Relaxed point defects in Al4Ga2O9 (C2/m)

Each is one defect in a periodic cell, named by the atoms that it adds and removes. Nearby atoms may have rearranged, and its site needn't be the most stable one. Unless it was free, the lattice is the bulk crystal's, which may come from another functional.

Ga in place of one O atom (Al32Ga17O71, charge -1, atomic moments summing to 1.2 μB), loosely relaxed in r2SCAN:
120
Lattice="-1.3891 8.8186 5.5172 -1.3891 -8.8186 5.5172 10.5513 0 5.5038" pbc="T T T"
O -0.341 -1.382 1.353
Al 0.665 0.047 1.67
Ga 1.834 2.929 3.179
O 1.089 -2.948 3.418
O 1.053 -0.093 3.4
Ga 3.903 -1.419 3.91
Ga 3.78 1.611 3.877
O -1.037 -4.422 4.126
O 4.888 0.091 4.194
O -1.007 4.422 4.171
Al 0.798 -4.438 4.472
Al 6.709 0.019 4.501
Al 0.733 -1.522 4.551
Al 0.746 1.299 4.658
Al 0.776 4.56 4.662
O 2.634 -4.407 5.107
O 8.54 -0.013 5.118
O 2.556 -1.49 5.21
O 2.634 4.529 5.3
O 2.564 1.339 5.368
O 0.648 -5.878 5.669
O 6.584 -1.456 5.835
O 6.585 1.455 5.847
O 0.616 -2.983 5.862
O 0.617 2.957 5.858
O 0.593 5.934 5.916
O 0.537 -0.068 5.95
Al 2.469 -5.869 6.443
Al 2.458 -2.951 6.499
Al 8.391 -1.442 6.5
Al 8.349 1.439 6.501
Al 2.409 -0.031 6.593
Al 2.414 2.942 6.578
Al 2.447 5.886 6.588
O 10.139 1.364 6.72
O 4.306 -5.821 6.791
O 4.293 -2.984 6.825
Ga -0.828 -5.886 6.912
O -1.728 -1.464 6.878
O 4.228 -0.026 6.892
O 4.248 2.989 6.877
O 4.278 5.841 6.891
Al 5.264 -4.405 7.141
Ga 5.24 1.471 7.136
Ga -0.754 2.926 7.115
Al 5.243 4.408 7.149
Ga -0.711 -2.997 7.198
Ga 5.281 -1.487 7.157
Al -0.769 -0.038 7.185
Ga -0.77 5.917 7.182
O 2.248 -7.366 7.517
O 2.227 -4.387 7.605
O 8.051 -2.925 7.602
O 2.084 -1.507 7.648
O 8.052 2.93 7.61
O 2.101 7.361 7.645
O 8.034 -0.008 7.674
O 2.054 1.468 7.685
O 2.09 4.415 7.72
O -0.272 2.934 8.845
O 5.711 -7.343 8.904
O 5.694 -4.403 8.853
O 5.688 -1.493 8.93
O -0.333 0.013 8.884
O 5.69 1.472 8.913
O 5.673 4.417 8.865
O 5.668 7.359 8.931
O -0.314 -2.838 8.978
Ga 8.453 -5.89 9.359
Al 2.45 -4.495 9.405
Ga 8.448 -2.95 9.393
Ga 2.509 -1.516 9.426
Al 8.478 -0.02 9.382
Ga 2.562 1.474 9.418
Ga 8.524 2.923 9.377
Al 2.548 4.425 9.407
Ga 8.481 5.898 9.384
O 3.585 -5.81 9.744
O 3.479 -3.043 9.7
O 9.45 -1.444 9.707
O 3.562 -0.03 9.698
O 9.49 1.391 9.691
O 3.541 3.003 9.69
O 3.511 5.861 9.697
Al 5.352 -5.867 9.997
Al 5.305 -2.965 10.012
Al 5.368 -0.01 10.024
Al -0.618 1.488 9.979
Al 5.36 2.954 10.009
Al 5.334 5.877 10.017
Al -0.66 -1.389 10.073
O 7.195 -0.007 10.649
O 1.193 1.452 10.644
O 7.119 -5.872 10.666
O 7.102 -2.935 10.676
O 1.168 -1.437 10.72
O 7.165 2.948 10.669
O 7.144 5.88 10.684
O 5.211 1.458 11.346
O 5.148 -4.401 11.411
O 5.204 -1.463 11.352
O -0.822 0.022 11.423
O 5.167 4.418 11.386
Al 6.928 -4.395 12.011
Al 7.007 -1.471 12.022
Al 1.046 -0.01 12.005
Al 7 1.444 12.014
Al 6.976 4.419 12.004
O 8.714 -4.355 12.193
O 2.873 -0.021 12.312
O 8.824 1.395 12.333
O 8.789 4.424 12.304
Ga 3.897 -1.48 12.671
Ga 3.86 1.473 12.655
O 6.622 -2.926 13.138
O 6.658 2.93 13.098
O 6.675 -0.009 13.176
Al 7.062 0.012 14.906
O 8.058 -1.396 15.229
O 8.076 1.425 15.16

Ga in place of one O atom (Al32Ga17O71, charge -3), loosely relaxed in r2SCAN:
120
Lattice="-1.3891 8.8186 5.5172 -1.3891 -8.8186 5.5172 10.5513 0 5.5038" pbc="T T T"
O -0.338 -1.35 1.365
Al 0.679 0.113 1.712
Ga 1.722 2.975 3.208
O 1.071 -2.945 3.422
O 1.03 -0.146 3.428
Ga 3.665 1.675 3.799
Ga 3.904 -1.395 3.912
O -1.033 -4.428 4.113
O 4.861 0.122 4.193
O -1.044 4.457 4.205
Al 0.82 -4.436 4.468
Al 6.675 0.032 4.494
Al 0.715 -1.527 4.58
Al 0.746 1.355 4.602
Al 0.792 4.537 4.639
O 2.656 -4.394 5.076
O 8.516 -0.002 5.104
O 2.564 -1.487 5.211
O 2.559 1.359 5.395
O 2.659 4.534 5.355
O 0.697 -5.881 5.636
O 6.588 -1.439 5.831
O 6.567 1.456 5.845
O 0.636 -2.995 5.86
O 0.594 5.94 5.94
O 0.529 -0.068 5.952
O 0.599 2.975 5.956
Al 2.475 -5.853 6.461
Al 2.489 -2.934 6.478
Al 8.401 -1.43 6.496
Al 8.327 1.445 6.493
Al 2.393 -0.011 6.584
Al 2.39 2.951 6.579
Al 2.447 5.881 6.598
O 4.35 -5.804 6.718
O 10.097 1.356 6.679
O 4.339 -2.944 6.786
Ga -0.776 -5.921 6.901
O -1.7 -1.559 6.902
O 4.225 -0.024 6.898
O 4.241 2.992 6.903
O 4.289 5.844 6.912
Al 5.256 -4.386 7.13
Ga 5.221 1.476 7.132
Ga -0.788 2.911 7.126
Al 5.234 4.404 7.15
Ga 5.302 -1.46 7.163
Al -0.777 -0.1 7.185
Ga -0.775 5.934 7.184
Ga -0.63 -3.195 7.293
O 2.454 -7.382 7.465
O 2.38 -4.351 7.556
O 8.044 -2.917 7.608
O 2.096 -1.496 7.641
O 8.016 2.923 7.612
O 2.122 7.367 7.645
O 8.008 -0.01 7.671
O 2.066 1.467 7.7
O 2.103 4.428 7.744
O 5.676 -4.399 8.842
O -0.278 2.938 8.841
O 5.683 -7.342 8.886
O 5.695 -1.496 8.934
O -0.352 0.019 8.889
O 5.698 1.461 8.912
O 5.684 4.423 8.867
O 5.668 7.366 8.937
O -0.326 -2.759 9.045
Ga 8.445 -5.886 9.37
Al 2.37 -4.519 9.36
Ga 8.448 -2.963 9.405
Ga 2.499 -1.524 9.422
Al 8.457 -0.032 9.379
Ga 2.587 1.474 9.417
Ga 8.56 2.931 9.366
Al 2.577 4.43 9.411
Ga 8.474 5.919 9.382
O 3.557 -5.8 9.747
O 3.457 -3.052 9.701
O 9.425 -1.452 9.716
O 3.577 -0.042 9.679
O 9.441 1.368 9.715
O 3.572 3.004 9.674
O 3.526 5.877 9.693
Al 5.309 -5.868 9.979
Al 5.282 -2.972 10.01
Al 5.37 -0.02 10.036
Al -0.594 1.497 9.966
Al 5.381 2.949 10.008
Al 5.337 5.886 10.023
Al -0.676 -1.364 10.109
O 7.077 -5.881 10.641
O 1.208 1.434 10.607
O 7.087 -2.954 10.665
O 1.177 -1.426 10.73
O 7.19 -0.03 10.659
O 7.173 2.947 10.668
O 7.138 5.9 10.691
O 5.223 -1.482 11.346
O 5.134 -4.402 11.409
O -0.811 0.039 11.44
O 5.215 1.448 11.35
O 5.18 4.427 11.385
Al 6.911 -4.412 12.004
Al 7.047 -1.504 12.022
Al 1.086 -0.017 11.988
Al 6.997 1.429 12.02
Al 6.976 4.422 12.008
O 8.674 -4.414 12.14
O 2.928 -0.07 12.254
O 8.769 4.434 12.325
O 8.807 1.356 12.353
Ga 3.812 1.467 12.643
Ga 3.939 -1.503 12.674
O 6.6 -2.937 13.138
O 6.656 2.925 13.101
O 6.678 -0.032 13.181
Al 7.055 0.027 14.915
O 8.075 1.435 15.157
O 8.035 -1.375 15.258

Ga in place of one O atom (Al32Ga17O71, charge +2, atomic moments summing to 0.7 μB), loosely relaxed in r2SCAN:
120
Lattice="-1.3891 8.8186 5.5172 -1.3891 -8.8186 5.5172 10.5513 0 5.5038" pbc="T T T"
O -0.335 -1.398 1.358
Al 0.653 0.015 1.658
O 1.109 -2.935 3.422
O 1.077 0.016 3.388
Ga 3.89 -1.49 3.908
Ga 3.976 1.466 3.986
O -0.982 4.392 4.141
O -1.039 -4.443 4.195
O 4.949 -0.026 4.198
O -1.037 1.422 4.153
Al 0.797 -4.425 4.463
Al 0.742 -1.497 4.531
Al 6.769 -0.02 4.506
Al 0.704 1.302 4.684
Al 0.739 4.561 4.685
O 2.632 -4.405 5.15
O 8.562 -0.02 5.134
O 2.544 -1.472 5.204
O 2.556 1.417 5.222
O 2.602 4.444 5.179
O 0.66 -5.877 5.702
O 0.628 2.943 5.75
O 6.585 -1.485 5.846
O 6.573 1.453 5.839
O 0.62 -2.992 5.874
O 0.558 -0.043 5.943
O 0.607 5.917 5.91
Al 2.538 -5.871 6.374
Al 2.419 -2.943 6.511
Al 8.386 -1.464 6.521
Al 8.326 1.427 6.516
Al 2.443 2.951 6.544
Al 2.409 -0.035 6.57
Al 2.436 5.905 6.579
Ga -0.952 -5.877 6.684
O 4.214 -0.013 6.848
O -1.697 1.41 6.827
O 10.138 1.36 6.782
O 4.254 2.993 6.847
O 4.282 -5.826 6.855
O 4.225 -3.019 6.878
O -1.725 -1.432 6.88
O 4.252 5.839 6.858
Ga 5.251 -1.496 7.147
Ga -0.718 2.926 7.109
Al 5.279 -4.406 7.151
Ga -0.725 -2.936 7.178
Al -0.755 -0.019 7.192
Ga 5.251 1.473 7.156
Al 5.245 4.417 7.161
Ga -0.769 5.906 7.186
O 8.074 -2.947 7.621
O 2.056 1.475 7.626
O 8.036 2.931 7.603
O 2.022 -7.234 7.676
O 2.037 -4.519 7.733
O 2.06 -1.513 7.65
O 8.038 -0.012 7.677
O 2.081 4.412 7.674
O 2.059 7.375 7.654
Ga 0.642 -5.892 8.362
O 5.693 -7.341 8.927
O 5.676 -4.405 8.872
O 5.685 -1.474 8.916
O -0.298 0.002 8.891
O 5.68 1.479 8.922
O -0.234 2.931 8.856
O 5.66 4.408 8.871
O 5.683 7.335 8.918
O -0.282 -2.934 8.961
Ga 8.434 -5.897 9.325
Ga 8.469 -2.944 9.407
Ga 2.501 -1.475 9.426
Al 8.484 -0.008 9.384
Ga 2.534 1.474 9.39
Ga 8.48 2.928 9.37
Al 2.532 4.41 9.384
Ga 8.486 5.888 9.386
Al 2.57 -4.399 9.485
O 3.546 -5.823 9.73
O 3.518 -2.976 9.703
O 9.479 -1.426 9.706
O 3.543 -0.006 9.713
O 3.504 2.992 9.698
O 3.502 5.826 9.702
Al 5.366 -5.862 10.024
Al 5.347 -2.933 10.015
Al 5.369 0 10.024
Al -0.62 1.47 9.977
Al 5.342 2.954 10.017
Al 5.341 5.864 10.018
Al -0.644 -1.419 10.054
O 7.152 -5.869 10.689
O 7.119 -2.925 10.692
O 1.158 -1.45 10.726
O 7.204 0.008 10.654
O 1.197 1.453 10.71
O 7.159 2.949 10.675
O 7.159 5.862 10.692
O 5.207 1.461 11.347
O 5.136 -4.403 11.4
O 5.192 -1.437 11.361
O -0.819 0.041 11.433
O 5.158 4.414 11.39
Al 6.905 -4.377 12.028
Al 6.994 -1.448 12.038
Al 0.999 -0.001 12.034
Al 7.014 1.446 12.005
Al 6.984 4.414 11.999
O 8.705 -4.329 12.291
O 8.816 4.408 12.307
O 2.798 0.031 12.396
Ga 3.86 -1.459 12.664
Ga 3.902 1.476 12.668
O 6.617 -2.915 13.145
O 6.654 2.929 13.085
O 6.691 0.013 13.189
Al 7.084 0.002 14.915
O 8.091 -1.412 15.223
O 8.084 1.436 15.201

Ga in place of one O atom (Al32Ga17O71, charge +4, atomic moments summing to 0.7 μB), loosely relaxed in r2SCAN:
120
Lattice="-1.3891 8.8186 5.5172 -1.3891 -8.8186 5.5172 10.5513 0 5.5038" pbc="T T T"
O -0.326 -1.38 1.373
O -0.325 1.475 1.418
Al 0.656 0.037 1.681
O 1.081 -2.959 3.433
O 1.071 0.005 3.41
Ga 3.907 -1.458 3.922
Ga 3.962 1.467 3.971
O 4.975 0.008 4.19
O -1.043 1.405 4.182
O -0.986 4.409 4.181
Al 0.814 -4.404 4.497
Al 0.745 -1.508 4.536
Al 6.795 -0.007 4.537
Al 0.676 1.27 4.712
Al 0.719 4.589 4.711
O 2.511 1.486 5.134
O 2.556 4.347 5.072
O 2.638 -4.429 5.159
O 2.546 -1.478 5.209
O 8.591 0.01 5.195
O 0.599 2.939 5.744
Ga -1.346 -5.893 5.861
O 0.584 -5.87 5.888
O 0.617 -3.021 5.876
O 6.594 -1.47 5.865
O 6.594 1.475 5.851
O 0.616 5.936 5.93
O 0.563 -0.062 5.961
Al 2.696 -5.869 6.36
Al 2.436 -2.934 6.508
Al 8.392 -1.474 6.548
Al 2.434 2.952 6.501
Al 2.399 -0.052 6.583
Al 8.331 1.394 6.616
Al 2.421 5.939 6.61
O 4.205 -0.014 6.825
O 4.244 2.995 6.811
O 4.236 5.846 6.836
O 4.369 -5.828 6.899
O 4.237 -3.042 6.905
O -1.717 -1.449 6.895
O -1.692 1.414 6.861
O -1.749 -4.471 6.955
Ga 5.238 1.477 7.146
Al 5.348 -4.392 7.172
Ga -0.733 -2.963 7.191
Ga 5.247 -1.496 7.161
Al -0.758 -0.03 7.202
Ga -0.708 2.925 7.152
Al 5.228 4.419 7.15
Ga -0.777 5.915 7.191
O 8.097 -2.977 7.641
O 2.054 1.478 7.6
O 8.009 2.926 7.62
O 2.077 4.415 7.649
O 1.989 -7.19 7.676
O 2.007 -4.557 7.72
O 2.061 -1.532 7.66
O 8.053 -0.033 7.717
O 2.053 7.409 7.67
Ga 0.539 -5.872 7.829
O 5.771 -4.436 8.906
O 5.702 -1.496 8.932
O -0.318 0.021 8.906
O 5.668 1.464 8.907
O -0.279 2.929 8.946
O 5.648 4.423 8.855
O 5.701 7.357 8.93
O 5.809 -7.304 8.959
O -0.289 -2.924 8.976
Ga 8.171 -5.895 9.117
Ga 8.461 -2.964 9.431
Ga 2.511 -1.502 9.435
Al 8.497 -0.035 9.416
Ga 2.559 1.466 9.364
Ga 8.519 2.928 9.365
Al 2.545 4.416 9.363
Ga 8.508 5.917 9.423
Al 2.56 -4.408 9.463
O 3.543 -5.827 9.694
O 3.534 -3.007 9.697
O 9.483 -1.461 9.728
O -2.452 -1.373 9.745
O 3.538 -0.024 9.714
O 3.502 2.993 9.696
O 3.494 5.843 9.695
O 9.429 -4.566 9.786
Al 5.367 -2.945 10.048
Al 5.365 -0.012 10.02
Al -0.591 1.441 10.008
Al 5.35 2.955 9.99
Al 5.336 5.873 10.014
Al 5.333 -5.86 10.08
Al -0.638 -1.414 10.058
O 7.172 2.95 10.63
O 7.242 -5.866 10.746
O 1.16 -1.441 10.736
O 7.214 -0.013 10.668
O 1.208 1.483 10.718
O 7.17 5.886 10.703
O 7.155 -2.961 10.754
O 5.218 1.435 11.32
O 5.155 -4.419 11.413
O 5.204 -1.454 11.382
O -0.818 0.079 11.434
O 5.17 4.443 11.362
Al 7.038 1.423 11.934
Al 7.006 4.435 11.928
Al 1.015 0.002 12.034
Al 6.919 -4.356 12.127
Al 7.002 -1.443 12.07
O 2.808 0.06 12.425
O 8.816 4.399 12.35
Ga 3.855 -1.455 12.675
Ga 3.979 1.46 12.694
O 6.595 2.928 12.926
O 6.648 -2.903 13.186
O 6.717 0.045 13.211
Al 7.079 0.027 14.945
O 8.002 1.559 15.291

Ga in place of one O atom (Al32Ga17O71, charge -2, atomic moments summing to 0.6 μB), loosely relaxed in r2SCAN:
120
Lattice="-1.3891 8.8186 5.5172 -1.3891 -8.8186 5.5172 10.5513 0 5.5038" pbc="T T T"
O -0.334 -1.368 1.365
Al 0.68 0.081 1.699
Ga 1.78 2.971 3.199
O 1.077 -2.948 3.422
O 1.04 -0.124 3.427
Ga 3.694 1.635 3.808
Ga 3.9 -1.409 3.914
O 4.863 0.107 4.194
O -1.019 4.453 4.185
Al 0.8 -4.437 4.47
Al 6.68 0.025 4.496
Al 0.722 -1.532 4.571
Al 0.763 1.303 4.649
Al 0.815 4.573 4.602
O 2.64 -4.403 5.101
O 8.516 -0.01 5.109
O 2.555 -1.5 5.217
O 2.554 1.337 5.387
O 2.67 4.542 5.35
O 0.665 -5.875 5.654
O 6.578 -1.451 5.836
O 6.568 1.456 5.846
O 0.616 -2.995 5.868
O 0.615 2.946 5.884
O 0.602 5.937 5.917
O 0.53 -0.078 5.959
Al 2.481 -5.87 6.44
Al 2.462 -2.956 6.499
Al 8.397 -1.435 6.499
Al 8.325 1.437 6.497
Al 2.399 -0.028 6.595
Al 2.402 2.949 6.577
Al 2.449 5.885 6.601
O 4.335 -5.8 6.747
O 10.098 1.334 6.689
O 4.303 -2.977 6.823
Ga -0.807 -5.955 6.909
O -1.722 -1.504 6.883
O 4.222 -0.031 6.898
O 4.241 2.99 6.895
O 4.288 5.842 6.913
Al 5.274 -4.395 7.138
Ga 5.222 1.47 7.133
Ga -0.758 2.917 7.107
Ga -0.697 -3.071 7.237
Ga 5.283 -1.481 7.161
Al -0.778 -0.064 7.189
Al 5.24 4.404 7.154
Ga -0.763 5.923 7.177
O 2.417 -7.378 7.465
O 2.258 -4.392 7.595
O 8.049 -2.92 7.603
O 2.088 -1.51 7.649
O 8.039 2.925 7.613
O 2.111 7.365 7.647
O 8.016 -0.011 7.676
O 2.055 1.467 7.692
O 2.085 4.42 7.738
O -0.283 2.942 8.838
O 5.686 -7.343 8.893
O 5.685 -4.404 8.852
O 5.693 -1.498 8.932
O -0.349 0.03 8.888
O 5.693 1.468 8.91
O 5.681 4.421 8.869
O 5.666 7.361 8.939
O -0.314 -2.754 8.996
Ga 8.443 -5.881 9.363
Al 2.416 -4.501 9.407
Ga 8.448 -2.948 9.395
Ga 2.507 -1.518 9.427
Al 8.477 -0.014 9.38
Ga 2.577 1.476 9.413
Ga 8.549 2.941 9.374
Al 2.557 4.427 9.414
Ga 8.477 5.916 9.387
O 9.51 -4.419 9.624
O 3.558 -5.814 9.746
O 3.473 -3.047 9.701
O 9.438 -1.442 9.715
O 3.573 -0.034 9.68
O 9.49 1.393 9.688
O 3.557 3.006 9.681
O 3.514 5.866 9.703
Al 5.321 -5.871 9.99
Al 5.299 -2.971 10.014
Al 5.372 -0.013 10.028
Al -0.608 1.502 9.969
Al 5.371 2.951 10.009
Al 5.334 5.881 10.023
Al -0.67 -1.36 10.093
O 1.199 1.454 10.61
O 7.094 -5.878 10.656
O 7.101 -2.948 10.674
O 1.176 -1.426 10.724
O 7.197 -0.011 10.65
O 7.174 2.948 10.667
O 7.142 5.893 10.69
O 5.22 -1.473 11.347
O 5.212 1.455 11.348
O 5.143 -4.402 11.413
O -0.812 0.033 11.434
O 5.179 4.425 11.386
Al 6.929 -4.408 12.008
Al 7.024 -1.484 12.021
Al 1.079 -0.018 11.989
Al 6.997 1.44 12.017
Al 6.983 4.422 12.005
O 8.713 -4.405 12.176
O 2.917 -0.059 12.265
O 8.816 1.379 12.335
O 8.786 4.426 12.312
Ga 3.824 1.47 12.646
Ga 3.93 -1.497 12.675
O 6.62 -2.932 13.137
O 6.655 2.931 13.097
O 6.677 -0.017 13.179
Al 7.051 0.027 14.914
O 8.043 -1.376 15.247
O 8.07 1.437 15.161

Al in place of one O atom (Al33Ga16O71, charge +1), loosely relaxed in r2SCAN:
120
Lattice="-1.3891 8.8186 5.5172 -1.3891 -8.8186 5.5172 10.5513 0 5.5038" pbc="T T T"
O -0.314 -1.414 1.332
O -0.326 1.397 1.318
Al 0.676 -0.007 1.65
O 1.121 -2.93 3.412
O 1.053 0.043 3.386
O 0.975 2.865 3.413
Ga 2.768 2.258 3.666
Ga 3.932 -1.316 3.891
O -1.018 -4.414 4.202
O 4.986 0.172 4.151
O -1.027 4.429 4.198
Al 0.802 -4.397 4.522
Al 0.766 -1.474 4.518
Al 6.787 -0.031 4.537
Al 0.773 4.459 4.572
Al 0.556 1.36 4.701
O 2.648 -4.421 5.131
O 8.594 0.014 5.102
O 2.569 -1.439 5.178
O 2.61 4.428 5.169
O 2.349 1.417 5.286
O 6.604 -1.447 5.83
O 6.643 1.464 5.829
O 0.647 -5.884 5.893
O 0.651 -2.964 5.852
O 0.499 -0.075 5.942
O 0.554 2.984 5.876
O 0.628 5.897 5.871
Al 2.488 -5.838 6.435
Al 2.477 -2.95 6.524
Al 8.412 -1.465 6.506
Al 2.387 -0.008 6.529
Al 8.407 1.454 6.504
Al 2.451 5.867 6.536
Al 2.393 2.949 6.551
O 4.26 2.995 6.745
O 4.308 -3.012 6.833
O 4.216 -0.014 6.802
O 4.278 5.825 6.835
O -1.727 -1.424 6.885
O -1.696 1.422 6.874
O 4.331 -5.902 6.972
Ga -0.79 -5.882 7.076
Ga 5.263 -1.48 7.126
Ga 5.242 1.472 7.057
Al 5.25 4.403 7.122
Al 5.312 -4.411 7.173
Ga -0.678 -2.907 7.159
Al -0.753 -0.015 7.215
Ga -0.741 2.954 7.206
Ga -0.719 5.892 7.161
O 2.322 -7.386 7.587
O 2.225 -4.407 7.639
O 8.056 -2.928 7.606
O 2.107 -1.496 7.627
O 8.083 -0.008 7.642
O 8.099 2.948 7.596
O 2.134 7.367 7.624
O 2.077 1.479 7.655
O 2.116 4.413 7.689
O 5.581 -7.354 8.838
O 5.69 1.495 8.841
O 5.655 4.423 8.84
Al 3.656 -7.009 8.895
O 5.809 -4.34 8.865
O -0.281 -2.932 8.939
O 5.724 -1.468 8.891
O -0.296 -0.001 8.908
O 5.705 7.345 8.915
O -0.283 2.936 8.963
Ga 8.508 -5.886 9.351
Al 2.676 -4.6 9.418
Ga 8.486 -2.944 9.382
Ga 2.552 -1.547 9.4
Al 8.465 -0.038 9.359
Ga 2.557 1.474 9.398
Ga 8.484 2.957 9.373
Al 2.554 4.464 9.393
Ga 8.488 5.912 9.395
O 3.556 -3.059 9.699
O 9.486 -1.43 9.679
O 3.573 -0.026 9.686
O 9.392 1.402 9.715
O 3.521 3.014 9.725
O 3.503 5.915 9.689
Al 5.376 -2.914 10.013
Al -0.618 -1.455 10.042
Al 5.398 0.003 9.954
Al -0.615 1.452 10.049
Al 5.367 2.969 9.958
Al 5.329 5.878 10.008
Al 5.418 -5.728 10.073
O 7.208 -0.01 10.637
O 7.182 -5.865 10.672
O 7.17 -2.928 10.707
O 1.2 -1.459 10.694
O 1.21 1.477 10.683
O 7.161 2.974 10.67
O 7.144 5.877 10.686
O 5.296 1.468 11.237
O 5.224 -1.453 11.337
O 5.199 -4.379 11.423
O -0.785 0.026 11.44
O 5.16 4.407 11.378
Al 7.003 -4.367 12.043
Al 7.013 -1.448 12.022
Al 1.075 -0.035 11.984
Al 7.065 1.461 11.982
Al 6.977 4.42 12.005
O 2.911 -0.006 12.314
O 8.81 -4.369 12.352
O 8.783 4.422 12.367
Ga 4.054 1.409 12.505
Ga 3.909 -1.509 12.656
O 6.654 -2.907 13.144
O 6.644 2.914 13.102
O 6.668 0.032 13.167
Al 7.116 0.01 14.888
O 8.104 -1.4 15.212
O 8.108 1.423 15.203

Al in place of one O atom (Al33Ga16O71, charge +3), loosely relaxed in r2SCAN:
120
Lattice="-1.3891 8.8186 5.5172 -1.3891 -8.8186 5.5172 10.5513 0 5.5038" pbc="T T T"
O -0.324 -1.454 1.335
O -0.289 1.357 1.328
Al 0.697 -0.056 1.633
O 1.121 -0.049 3.346
O 1.166 -2.956 3.409
O 1.05 2.906 3.428
Ga 3.942 -1.379 3.854
Ga 4.07 1.807 3.982
O -1.007 -4.415 4.177
O 4.939 0.117 4.176
O -1.055 1.362 4.192
Al 0.792 -4.422 4.503
Al 0.778 -1.479 4.494
Al 6.751 -0.017 4.508
Al 0.794 1.405 4.491
Al 0.651 4.28 4.618
O 8.593 -0.026 5.136
O 2.637 -4.429 5.187
O 2.611 -1.47 5.176
O 2.59 1.471 5.176
O 2.494 4.372 5.172
O 0.665 -2.966 5.844
O 6.593 -1.474 5.823
O 0.61 5.876 5.826
O 0.605 -5.862 5.859
O 0.607 -0.047 5.894
O 6.627 1.443 5.859
O 0.589 2.891 5.884
Al 2.496 -2.924 6.409
Al 2.355 -5.887 6.458
Al 8.401 -1.488 6.496
Al 2.427 0.009 6.478
Al 2.424 2.921 6.496
Al 2.429 5.819 6.541
Al 8.446 1.384 6.552
O 4.274 2.96 6.762
O 4.266 5.809 6.798
O 4.318 -3.071 6.888
O -1.709 -1.433 6.858
O 4.229 -0.031 6.861
O -1.72 1.384 6.882
Al 5.472 -4.385 7.038
Ga -0.745 -2.958 7.047
O 4.231 -5.714 7.052
Ga 5.287 -1.494 7.127
Ga 5.258 1.458 7.148
Al 5.235 4.385 7.107
Ga -0.734 -5.929 7.171
Al -0.697 -0.02 7.154
Ga -0.724 2.891 7.188
Ga -0.7 5.869 7.161
O 7.956 -2.984 7.6
O 2.152 -1.563 7.643
O 2.101 1.454 7.626
O 8.084 2.887 7.6
O 2.152 7.356 7.561
O 2.082 -7.238 7.685
O 8.06 -0.059 7.681
O 2.118 4.381 7.684
O 2.111 -4.348 7.763
Al 3.618 -4.798 8.699
O 5.669 4.401 8.815
O 5.722 -7.334 8.93
O 5.465 -4.493 8.87
O -0.211 -3.073 8.852
O 5.513 -1.523 8.948
O -0.257 -0.043 8.876
O 5.72 1.478 8.911
O 5.679 7.352 8.902
O -0.249 2.9 8.952
Al 1.495 -3.45 9.291
Ga 2.826 -1.375 9.33
Ga 8.553 -5.916 9.374
Ga 8.486 -2.961 9.36
Al 8.507 -0.047 9.397
Ga 2.487 1.546 9.394
Ga 8.491 2.865 9.38
Al 2.532 4.444 9.395
Ga 8.473 5.88 9.37
O 3.399 -3.187 9.607
O -2.42 -1.45 9.666
O 9.495 -1.469 9.689
O -2.431 1.374 9.698
O 9.47 4.386 9.701
O 3.504 5.874 9.693
O 3.599 0.133 9.78
O 3.51 3.024 9.762
Al -0.608 -1.476 10.027
Al 5.408 0.029 10.045
Al -0.617 1.415 10.015
Al 5.373 2.951 9.977
Al 5.354 5.867 9.96
Al 5.511 -5.985 10.145
Al 5.329 -2.954 10.119
O 1.291 -1.816 10.401
O 7.187 -0.049 10.648
O 7.222 -5.881 10.692
O 7.126 -2.991 10.653
O 1.185 1.469 10.737
O 7.171 2.916 10.693
O 7.156 5.869 10.68
O 5.233 4.392 11.29
O 5.154 -4.471 11.359
O 5.165 -1.496 11.364
O -0.733 -0.054 11.41
O 5.21 1.482 11.377
Al 7.009 -4.439 12.038
Al 7.006 -1.462 12.04
Al 7.013 1.452 12.049
Al 7.043 4.388 11.978
Al 0.998 0.127 12.187
O 8.803 -4.442 12.332
O 2.817 0.033 12.344
O 8.819 4.389 12.373
Ga 3.821 -1.48 12.665
Ga 3.886 1.481 12.678
O 6.664 -2.954 13.107
O 6.625 2.949 13.137
O 6.668 -0.016 13.184
Al 7.109 -0.033 14.901
